Relaxed surfaces of Bi2AgPO6 (Pna21)

Miller indices refer to the conventional cell with roughly a = 11.9 Å, b = 8.5 Å, c = 5.6 Å. A slab's termination, or an adsorbate's site, needn't be the most stable one. Unless it was free, the lattice is the bulk crystal's, which may come from another functional.

A (110) slab (8 Ag, 16 Bi, 48 O and 8 P atoms), relaxed in r2SCAN+rVV10 with the first 40 atoms held:
80
Lattice="5.653 0 0 0 14.5794 0 0 0 28.1145" pbc="T T F"
O 3.632 3.62 11.047
Bi 1.411 13.604 11.198
Bi 1.411 6.409 11.328
O 2.709 8.183 11.549
O 0.005 8.289 11.553
O 5.536 0.646 11.73
Ag 1.406 2.592 11.678
O 3.32 11.853 11.716
O 2.832 0.618 11.832
Bi 1.399 9.854 12.185
P 4.056 4.084 12.467
O 5.584 4.271 12.512
O 3.32 5.383 12.838
O 5.584 11.826 12.875
P 4.056 11.811 13.066
Ag 4.233 7.542 13.386
Bi 4.226 0.743 13.515
O 3.606 3.001 13.486
O 3.606 10.511 13.788
O 3.632 13.023 13.94
O 0.805 6.629 14.174
O 0.779 9.14 14.326
O 0.779 2.071 14.629
Bi 1.399 4.328 14.6
Ag 1.406 12.109 14.728
P 1.23 7.84 15.048
O 2.757 7.825 15.24
O 0.493 14.268 15.276
O 2.757 0.801 15.603
P 1.23 0.988 15.647
Bi 4.226 9.797 15.93
O 0.005 4.454 16.283
Ag 4.233 2.48 16.437
O 2.709 4.425 16.385
O 0.493 7.798 16.399
O 2.832 11.362 16.561
O 5.536 11.468 16.565
Bi 4.238 13.242 16.787
Bi 4.238 6.047 16.916
O 0.805 1.452 17.067
O 0.659 4.091 7.517
O 0.499 1.524 7.729
O 1.114 11.637 7.791
Bi 1.135 13.891 7.75
Ag 1.39 7.197 8.081
P 1.036 2.856 8.319
O 0.53 9.229 8.34
O 2.525 2.717 8.646
P 1.324 10.472 8.782
O 2.822 10.137 8.923
Bi 4.244 4.6 9.003
O 2.511 14.062 9.335
Ag 4.187 11.846 9.399
O 5.447 13.797 9.363
O 2.788 6.302 9.59
O 0.202 3.026 9.678
O 5.455 6.25 9.732
Bi 4.213 8.169 9.873
Bi 4.185 1.023 9.967
O 0.777 10.947 10.174
O 3.603 8.704 17.94
Bi 1.359 4.049 18.147
Bi 1.387 11.482 18.241
O 3.029 2.045 18.437
O 2.629 13.401 18.383
O 5.614 13.35 18.525
Ag 1.36 7.805 18.716
O 5.337 5.589 18.779
O 2.621 5.854 18.751
Bi 1.418 0.472 19.112
O 5.648 9.514 19.191
P 4.15 9.179 19.332
O 5.352 2.355 19.468
P 3.862 2.215 19.796
O 3.356 10.422 19.775
Ag 4.216 12.454 20.033
O 3.94 8.014 20.324
O 3.325 3.547 20.385
Bi 3.961 5.76 20.364
O 3.486 0.981 20.597

A (110) slab (8 Ag, 16 Bi, 48 O and 8 P atoms), relaxed in r2SCAN+rVV10 with the first 40 atoms held:
80
Lattice="5.653 0 0 0 14.5794 0 0 0 28.1145" pbc="T T F"
O 0.659 4.091 6.267
O 0.499 1.524 6.479
O 1.114 11.637 6.541
Bi 1.135 13.891 6.5
Ag 1.39 7.197 6.831
P 1.036 2.856 7.069
O 0.53 9.229 7.09
O 2.525 2.717 7.396
P 1.324 10.472 7.532
O 2.822 10.137 7.673
Bi 4.244 4.6 7.753
Ag 4.187 11.846 8.149
O 5.447 13.797 8.113
O 2.511 14.062 8.085
O 2.788 6.302 8.34
O 0.202 3.026 8.428
O 5.455 6.25 8.482
Bi 4.213 8.169 8.623
Bi 4.185 1.023 8.717
O 0.777 10.947 8.924
O 3.632 3.62 9.797
Bi 1.411 13.604 9.948
Bi 1.411 6.409 10.078
O 2.709 8.183 10.299
O 0.005 8.289 10.303
Ag 1.406 2.592 10.428
O 5.536 0.646 10.48
O 3.32 11.853 10.466
O 2.832 0.618 10.582
Bi 1.399 9.854 10.935
P 4.056 4.084 11.217
O 5.584 4.271 11.262
O 3.32 5.383 11.588
O 5.584 11.826 11.625
P 4.056 11.811 11.816
Ag 4.233 7.542 12.136
O 3.606 3.001 12.236
Bi 4.226 0.743 12.265
O 3.606 10.511 12.538
O 3.632 13.023 12.69
O 0.808 6.62 12.953
O 0.756 9.125 13.112
O 0.744 14.438 13.242
Bi 1.399 4.385 13.423
Ag 1.415 12.17 13.501
P 1.22 7.836 13.831
O 0.715 2.235 14.019
O 2.751 7.827 14.007
P 1.282 0.82 14.306
O 2.811 0.82 14.35
Bi 4.255 9.841 14.68
Ag 4.2 2.629 15.104
O 0 4.692 15.1
O 2.698 4.568 15.205
O 0.498 7.776 15.189
O 2.91 11.418 15.33
O 5.618 11.467 15.276
O 0.699 0.358 15.677
Bi 4.161 6.253 15.686
Bi 4.217 13.237 15.651
O 3.59 8.782 16.767
Bi 1.271 4.219 16.91
O 2.675 1.99 17.025
Bi 1.373 11.384 17.018
O 2.59 13.319 17.204
O 2.506 6.003 17.546
O 5.524 13.073 17.459
O 5.15 2.233 17.564
O 5.256 5.753 17.576
Ag 1.276 7.922 17.575
Bi 1.243 0.337 17.8
O 5.581 9.592 18.1
P 3.744 2.167 18.204
P 4.082 9.237 18.187
O 3.27 10.454 18.641
O 3.391 3.538 18.837
O 3.545 0.968 19.11
Bi 3.86 5.819 19.124
Ag 3.992 12.591 19.051
O 3.874 8.047 19.157

A (110) slab with CO added as an adsorbate (16 Ag, 32 Bi, 1 C, 97 O and 16 P atoms), relaxed in r2SCAN+rVV10 with the first 80 atoms held:
162
Lattice="11.3061 0 0 0 14.5794 0 0 0 28.1145" pbc="T T F"
O 0.659 4.091 6.267
O 6.312 4.091 6.267
O 0.499 1.524 6.479
O 6.152 1.524 6.479
O 1.114 11.637 6.541
O 6.767 11.637 6.541
Bi 1.135 13.891 6.5
Bi 6.788 13.891 6.5
Ag 1.39 7.197 6.831
Ag 7.043 7.197 6.831
P 1.036 2.856 7.069
P 6.689 2.856 7.069
O 0.53 9.229 7.09
O 6.183 9.229 7.09
O 2.525 2.717 7.396
O 8.178 2.717 7.396
P 1.324 10.472 7.532
P 6.977 10.472 7.532
O 2.822 10.137 7.673
O 8.475 10.137 7.673
Bi 4.244 4.6 7.753
Bi 9.897 4.6 7.753
Ag 4.187 11.846 8.149
Ag 9.84 11.846 8.149
O 5.447 13.797 8.113
O 11.1 13.797 8.113
O 2.511 14.062 8.085
O 8.164 14.062 8.085
O 2.788 6.302 8.34
O 8.441 6.302 8.34
O 0.202 3.026 8.428
O 5.855 3.026 8.428
O 5.455 6.25 8.482
O 11.108 6.25 8.482
Bi 4.213 8.169 8.623
Bi 9.866 8.169 8.623
Bi 4.185 1.023 8.717
Bi 9.838 1.023 8.717
O 0.777 10.947 8.924
O 6.43 10.947 8.924
O 3.632 3.62 9.797
O 9.285 3.62 9.797
Bi 1.411 13.604 9.948
Bi 7.064 13.604 9.948
Bi 1.411 6.409 10.078
Bi 7.064 6.409 10.078
O 2.709 8.183 10.299
O 8.362 8.183 10.299
O 0.005 8.289 10.303
O 5.658 8.289 10.303
Ag 1.406 2.592 10.428
Ag 7.059 2.592 10.428
O 5.536 0.646 10.48
O 11.189 0.646 10.48
O 3.32 11.853 10.466
O 8.973 11.853 10.466
O 2.832 0.618 10.582
O 8.485 0.618 10.582
Bi 1.399 9.854 10.935
Bi 7.053 9.854 10.935
P 4.056 4.084 11.217
P 9.709 4.084 11.217
O 5.584 4.271 11.262
O 11.237 4.271 11.262
O 3.32 5.383 11.588
O 8.973 5.383 11.588
O 5.584 11.826 11.625
O 11.237 11.826 11.625
P 4.056 11.811 11.816
P 9.709 11.811 11.816
Ag 4.233 7.542 12.136
Ag 9.886 7.542 12.136
O 3.606 3.001 12.236
O 9.259 3.001 12.236
Bi 4.226 0.743 12.265
Bi 9.879 0.743 12.265
O 3.606 10.511 12.538
O 9.259 10.511 12.538
O 3.632 13.023 12.69
O 9.285 13.023 12.69
O 0.841 6.613 12.952
O 6.476 6.612 12.955
O 0.73 9.117 13.1
O 6.42 9.117 13.104
O 0.765 14.505 13.231
O 6.41 14.491 13.257
Bi 1.386 4.377 13.431
Bi 7.052 4.377 13.43
Ag 1.414 12.213 13.507
Ag 7.071 12.207 13.505
P 1.222 7.842 13.826
P 6.885 7.832 13.829
O 8.416 7.826 14.01
O 2.755 7.873 13.998
O 0.748 2.245 14.202
O 6.413 2.248 14.185
P 1.325 0.814 14.346
O 2.855 0.826 14.336
P 6.961 0.81 14.367
O 8.492 0.799 14.385
Bi 4.274 9.86 14.663
Bi 9.922 9.859 14.68
Ag 4.199 2.639 15.108
Ag 9.843 2.635 15.118
O 5.65 4.709 15.092
O 11.303 4.713 15.097
O 2.699 4.58 15.191
O 8.347 4.571 15.205
O 0.503 7.774 15.184
O 6.159 7.781 15.185
O 2.918 11.431 15.34
O 8.577 11.427 15.34
O 5.633 11.494 15.279
O 11.279 11.483 15.269
O 0.81 0.221 15.694
O 6.396 0.264 15.718
Bi 4.161 6.281 15.661
Bi 9.813 6.259 15.707
Bi 4.236 13.227 15.729
Bi 9.894 13.233 15.693
O 3.614 8.767 16.714
O 9.277 8.759 16.786
Bi 1.287 4.221 16.895
Bi 6.899 4.206 16.895
O 2.687 1.957 17.017
Bi 1.419 11.359 17.036
Bi 7.037 11.352 17.029
O 8.295 1.984 17.052
O 8.257 13.277 17.267
O 2.652 13.252 17.358
O 10.791 2.139 17.536
O 2.492 6.04 17.505
O 5.504 12.993 17.533
O 11.206 13.058 17.497
O 5.15 2.245 17.595
O 10.923 5.735 17.585
O 5.251 5.793 17.557
O 8.173 5.954 17.57
Ag 1.256 7.939 17.577
Ag 6.961 7.866 17.585
Bi 1.272 0.309 17.839
Bi 6.938 0.301 17.851
P 4.104 9.258 18.121
O 5.618 9.538 18.061
P 9.398 2.126 18.206
P 3.73 2.213 18.202
P 9.738 9.195 18.221
O 11.228 9.593 18.167
O 3.361 10.546 18.486
O 3.349 3.622 18.734
O 8.883 10.379 18.69
O 9.11 3.494 18.862
O 9.163 0.924 19.104
Bi 9.536 5.766 19.141
Bi 3.841 5.876 19.09
O 3.812 8.115 19.126
Ag 9.719 12.442 19.054
O 3.505 1.087 19.187
O 9.544 7.989 19.173
Ag 4.066 12.697 19.223
C 3.927 13.298 21.103
O 3.81 13.748 22.134

A (110) slab (16 Ag, 32 Bi, 96 O and 16 P atoms), relaxed in r2SCAN+rVV10 with the first 80 atoms held:
160
Lattice="11.3061 0 0 0 14.5794 0 0 0 28.1145" pbc="T T F"
O 0.659 4.091 6.267
O 6.312 4.091 6.267
O 0.499 1.524 6.479
O 6.152 1.524 6.479
O 1.114 11.637 6.541
O 6.767 11.637 6.541
Bi 1.135 13.891 6.5
Bi 6.788 13.891 6.5
Ag 1.39 7.197 6.831
Ag 7.043 7.197 6.831
P 1.036 2.856 7.069
P 6.689 2.856 7.069
O 0.53 9.229 7.09
O 6.183 9.229 7.09
O 2.525 2.717 7.396
O 8.178 2.717 7.396
P 1.324 10.472 7.532
P 6.977 10.472 7.532
O 2.822 10.137 7.673
O 8.475 10.137 7.673
Bi 4.244 4.6 7.753
Bi 9.897 4.6 7.753
Ag 4.187 11.846 8.149
Ag 9.84 11.846 8.149
O 5.447 13.797 8.113
O 11.1 13.797 8.113
O 2.511 14.062 8.085
O 8.164 14.062 8.085
O 2.788 6.302 8.34
O 8.441 6.302 8.34
O 0.202 3.026 8.428
O 5.855 3.026 8.428
O 5.455 6.25 8.482
O 11.108 6.25 8.482
Bi 4.213 8.169 8.623
Bi 9.866 8.169 8.623
Bi 4.185 1.023 8.717
Bi 9.838 1.023 8.717
O 0.777 10.947 8.924
O 6.43 10.947 8.924
O 3.632 3.62 9.797
O 9.285 3.62 9.797
Bi 1.411 13.604 9.948
Bi 7.064 13.604 9.948
Bi 1.411 6.409 10.078
Bi 7.064 6.409 10.078
O 2.709 8.183 10.299
O 8.362 8.183 10.299
O 0.005 8.289 10.303
O 5.658 8.289 10.303
Ag 1.406 2.592 10.428
Ag 7.059 2.592 10.428
O 5.536 0.646 10.48
O 11.189 0.646 10.48
O 3.32 11.853 10.466
O 8.973 11.853 10.466
O 2.832 0.618 10.582
O 8.485 0.618 10.582
Bi 1.399 9.854 10.935
Bi 7.053 9.854 10.935
P 4.056 4.084 11.217
P 9.709 4.084 11.217
O 5.584 4.271 11.262
O 11.237 4.271 11.262
O 3.32 5.383 11.588
O 8.973 5.383 11.588
O 5.584 11.826 11.625
O 11.237 11.826 11.625
P 4.056 11.811 11.816
P 9.709 11.811 11.816
Ag 4.233 7.542 12.136
Ag 9.886 7.542 12.136
O 3.606 3.001 12.236
O 9.259 3.001 12.236
Bi 4.226 0.743 12.265
Bi 9.879 0.743 12.265
O 3.606 10.511 12.538
O 9.259 10.511 12.538
O 3.632 13.023 12.69
O 9.285 13.023 12.69
O 0.811 6.617 12.951
O 6.463 6.616 12.955
O 0.753 9.122 13.111
O 6.41 9.12 13.11
O 0.746 14.443 13.24
O 6.399 14.445 13.238
Bi 1.398 4.383 13.423
Bi 7.05 4.382 13.424
Ag 1.414 12.173 13.502
Ag 7.068 12.173 13.503
P 1.219 7.834 13.83
P 6.874 7.833 13.832
O 0.719 2.235 14.041
O 2.751 7.828 14.006
O 8.406 7.825 14.009
O 6.372 2.234 14.051
P 1.285 0.816 14.311
P 6.94 0.814 14.312
O 8.469 0.815 14.346
O 2.814 0.816 14.35
Bi 4.255 9.842 14.679
Bi 9.909 9.842 14.68
Ag 4.196 2.627 15.104
Ag 9.848 2.632 15.094
O 0.001 4.692 15.1
O 5.651 4.692 15.099
O 2.698 4.566 15.203
O 8.348 4.567 15.205
O 0.497 7.771 15.187
O 6.151 7.775 15.189
O 2.909 11.42 15.327
O 8.562 11.414 15.332
O 5.618 11.466 15.275
O 11.271 11.465 15.278
O 0.707 0.341 15.678
O 6.367 0.33 15.679
Bi 4.16 6.251 15.686
Bi 9.813 6.253 15.693
Bi 4.22 13.237 15.658
Bi 9.87 13.232 15.659
O 3.585 8.792 16.764
O 9.252 8.763 16.768
Bi 1.268 4.214 16.907
Bi 6.921 4.211 16.908
O 2.674 1.985 17.033
O 8.326 1.982 17.021
Bi 1.383 11.378 17.017
Bi 7.022 11.375 17.02
O 2.59 13.311 17.211
O 8.248 13.304 17.218
O 2.505 5.997 17.544
O 5.524 13.062 17.465
O 11.18 13.068 17.465
O 5.151 2.218 17.557
O 10.804 2.221 17.554
O 10.911 5.746 17.579
O 5.256 5.751 17.576
O 8.159 5.991 17.551
Ag 1.276 7.918 17.578
Ag 6.929 7.905 17.585
Bi 1.239 0.332 17.803
Bi 6.904 0.326 17.806
O 5.586 9.577 18.098
O 11.232 9.586 18.109
P 3.749 2.158 18.206
P 9.398 2.157 18.197
P 4.083 9.242 18.184
P 9.736 9.218 18.19
O 8.909 10.424 18.647
O 3.289 10.473 18.634
O 3.406 3.53 18.842
O 9.049 3.528 18.831
Ag 9.666 12.532 19.048
O 3.553 0.958 19.113
O 9.201 0.959 19.103
Bi 3.858 5.817 19.122
Bi 9.515 5.801 19.129
Ag 3.984 12.63 19.073
O 9.533 8.025 19.159
O 3.858 8.051 19.151
